Relaxed structures: P4/nmm PbBrF(001) on Pnma LaAsTe(101)

3 cells of PbBrF(001) on 1 of LaAsTe(101), with [100] along [010]; the film is strained by +4.0% and +0.2% in the plane and −3.1% along its normal. The learned potential PET-MAD placed the film on the substrate, for up to three pairs of terminations. DFT then relaxed up to 6 Å on each side of the interface, with the rest of the substrate held and the rest of the film rigid, and the same atoms of each slab alone.

The interface (16 As, 18 Br, 18 F, 16 La, 18 Pb and 16 Te atoms), relaxed in r2SCAN+rVV10:
102
Lattice="4.1834 0 0 0 13.0274 0 0 0 60.48" pbc="T T F"
Te 3.124 1.297 6.744
La 1.031 3.659 7.269
Te 1.055 6.737 7.984
As 3.126 10.321 8.806
La 1.04 12.833 8.845
As 3.119 4.44 9.371
As 1.038 2.943 10.055
La 3.142 7.63 10.283
As 1.037 10.194 10.334
Te 3.135 0.506 11.211
La 3.138 3.692 12.344
Te 1.046 6.168 12.401
Te 3.138 9.535 13.135
La 1.046 12.012 13.192
Te 1.046 2.138 14.295
As 3.138 5.563 15.111
La 1.046 8.066 15.15
As 3.138 12.712 15.596
As 1.046 11.23 16.222
La 3.138 2.849 16.667
As 1.046 5.352 16.706
Te 3.138 8.777 17.523
La 3.138 11.931 18.625
Te 1.046 1.379 18.683
Te 3.138 4.747 19.416
La 1.046 7.223 19.473
Te 1.046 10.376 20.576
As 3.138 0.774 21.392
La 1.046 3.278 21.431
As 3.138 7.924 21.877
As 1.046 6.442 22.503
La 3.138 11.088 22.948
As 1.046 0.564 22.987
Te 3.138 3.989 23.804
La 3.138 7.142 24.906
Te 1.046 9.618 24.964
Te 3.138 12.986 25.697
La 1.046 2.435 25.754
Te 1.044 5.612 26.848
As 3.137 8.953 27.722
La 1.047 11.53 27.791
As 3.135 3.151 28.074
As 1.037 1.623 28.748
La 3.134 6.263 29.204
As 1.044 8.805 29.325
Te 3.14 12.42 30.075
La 3.128 2.413 30.932
Te 1.035 4.84 31.357
Br 3.106 7.046 33.81
Br 3.102 2.384 33.945
Br 3.1 11.177 33.869
Pb 1.014 4.954 34.727
Pb 1.008 9.154 35.125
Pb 1.008 0.215 35.203
F 3.101 4.746 36.307
F 1.009 2.437 36.42
F 1.01 6.875 36.389
F 3.101 0.3 36.495
F 3.101 9.046 36.497
F 1.008 11.196 36.527
Pb 3.101 2.617 37.724
Pb 3.101 6.811 37.781
Pb 3.1 11.198 38.036
Br 1.009 0.339 38.997
Br 1.009 4.682 38.997
Br 1.009 9.024 38.997
Br 3.099 2.511 41.208
Br 3.099 6.854 41.208
Br 3.099 11.196 41.208
Pb 1.007 0.34 42.352
Pb 1.007 4.682 42.352
Pb 1.007 9.024 42.352
F 3.099 0.338 43.763
F 1.01 2.51 43.757
F 3.099 4.681 43.763
F 1.01 6.852 43.757
F 3.099 9.023 43.763
F 1.01 11.195 43.757
Pb 3.101 2.511 45.167
Pb 3.101 6.853 45.167
Pb 3.101 11.196 45.167
Br 1.009 0.339 46.312
Br 1.009 4.682 46.312
Br 1.009 9.024 46.312
Br 3.099 2.511 48.524
Br 3.099 6.854 48.524
Br 3.099 11.196 48.524
Pb 1.006 0.338 49.686
Pb 1.006 4.681 49.686
Pb 1.006 9.023 49.686
F 3.101 0.35 51.104
F 1.011 2.51 51.094
F 3.101 4.692 51.104
F 1.011 6.853 51.094
F 3.101 9.035 51.104
F 1.011 11.195 51.094
Pb 3.091 2.485 52.518
Pb 3.091 6.828 52.518
Pb 3.091 11.17 52.518
Br 1.013 0.358 53.743
Br 1.013 4.7 53.743
Br 1.013 9.043 53.743

The strained slab of P4/nmm PbBrF(001) alone (18 Br, 18 F and 18 Pb atoms), relaxed in r2SCAN+rVV10:
54
Lattice="4.1834 0 0 0 13.0274 0 0 0 33.6" pbc="T T F"
Br 3.092 2.569 6.859
Br 3.093 6.912 6.858
Br 3.092 11.255 6.859
Pb 1.009 0.219 8.077
Pb 1.007 4.562 8.077
Pb 1.006 8.904 8.077
F 3.094 0.325 9.483
F 1.003 2.537 9.485
F 3.095 4.668 9.483
F 1.002 6.88 9.485
F 3.094 9.01 9.484
F 1.003 11.222 9.485
Pb 3.097 2.48 10.89
Pb 3.096 6.822 10.891
Pb 3.097 11.164 10.89
Br 1.003 0.337 12.043
Br 1.003 4.679 12.043
Br 1.003 9.022 12.043
Br 3.093 2.509 14.255
Br 3.093 6.852 14.255
Br 3.093 11.194 14.255
Pb 1.001 0.337 15.399
Pb 1.001 4.68 15.399
Pb 1.001 9.022 15.399
F 3.093 0.336 16.81
F 1.004 2.508 16.804
F 3.093 4.678 16.81
F 1.004 6.85 16.804
F 3.093 9.021 16.81
F 1.004 11.193 16.804
Pb 3.095 2.508 18.214
Pb 3.095 6.851 18.214
Pb 3.095 11.193 18.214
Br 1.003 0.337 19.36
Br 1.003 4.679 19.36
Br 1.003 9.022 19.36
Br 3.093 2.509 21.57
Br 3.093 6.852 21.57
Br 3.093 11.194 21.57
Pb 1 0.336 22.733
Pb 1 4.678 22.733
Pb 1 9.021 22.733
F 1.005 2.508 24.141
F 1.005 6.85 24.141
F 1.005 11.193 24.141
F 3.094 0.347 24.15
F 3.094 4.69 24.15
F 3.094 9.032 24.15
Pb 3.085 2.483 25.565
Pb 3.085 6.825 25.565
Pb 3.085 11.168 25.565
Br 1.006 0.356 26.789
Br 1.006 4.698 26.789
Br 1.006 9.041 26.789
